Relaxed surfaces of Cu2BeGeTe4 (I-4)

Miller indices refer to the conventional cell with roughly a = 6.0 Å, c = 11.8 Å. A slab's termination, or an adsorbate's site, needn't be the most stable one. Unless it was free, the lattice is the bulk crystal's, which may come from another functional.

A (100) slab (3 Be, 6 Cu, 3 Ge and 12 Te atoms), relaxed in HSE06+D4 with the first 14 atoms held:
24
Lattice="5.9264 0 0 0 11.6663 0 0 0 23.1247" pbc="T T F"
Te 4.021 4.933 5.792
Te 1.822 6.796 5.942
Ge 3.424 8.812 7.054
Be 5.807 5.831 7.346
Cu 3.338 3.409 7.598
Cu 0.006 11.521 8.064
Te 1.354 4.394 8.743
Te 4.236 1.395 8.804
Te 4.542 7.21 8.865
Te 1.703 10.031 8.852
Ge 0 2.82 10.312
Cu 2.963 5.747 10.312
Cu 0 8.75 10.312
Be 2.963 11.543 10.312
Te 1.378 7.202 11.733
Te 4.192 10.034 11.746
Te 1.664 1.384 11.757
Te 4.61 4.385 11.862
Cu 5.862 11.554 12.568
Cu 2.599 3.386 12.962
Be 0.134 5.822 13.215
Ge 2.487 8.803 13.52
Te 4.086 6.762 14.569
Te 1.911 4.964 14.763

A (100) slab with CO added as an adsorbate (3 Be, 1 C, 6 Cu, 3 Ge, 1 O and 12 Te atoms), relaxed in HSE06+D4 with the first 14 atoms held:
26
Lattice="5.9264 0 0 0 11.6663 0 0 0 23.1247" pbc="T T F"
Te 4.021 4.933 5.792
Te 1.822 6.796 5.942
Ge 3.424 8.812 7.054
Be 5.807 5.831 7.346
Cu 3.338 3.409 7.598
Cu 0.006 11.521 8.064
Te 1.354 4.394 8.743
Te 4.236 1.395 8.804
Te 4.542 7.21 8.865
Te 1.703 10.031 8.852
Ge 0 2.82 10.312
Cu 2.963 5.747 10.312
Cu 0 8.75 10.312
Be 2.963 11.543 10.312
Te 1.391 7.216 11.705
Te 4.319 10.156 11.743
Te 1.567 1.299 11.764
Te 4.607 4.377 11.861
Cu 2.573 3.328 12.895
Cu 0.065 11.4 13.124
Be 0.136 5.843 13.192
Ge 2.549 8.861 13.414
Te 4.087 6.801 14.534
Te 1.933 4.961 14.693
C 0.348 11.237 14.949
O 0.461 11.163 16.067
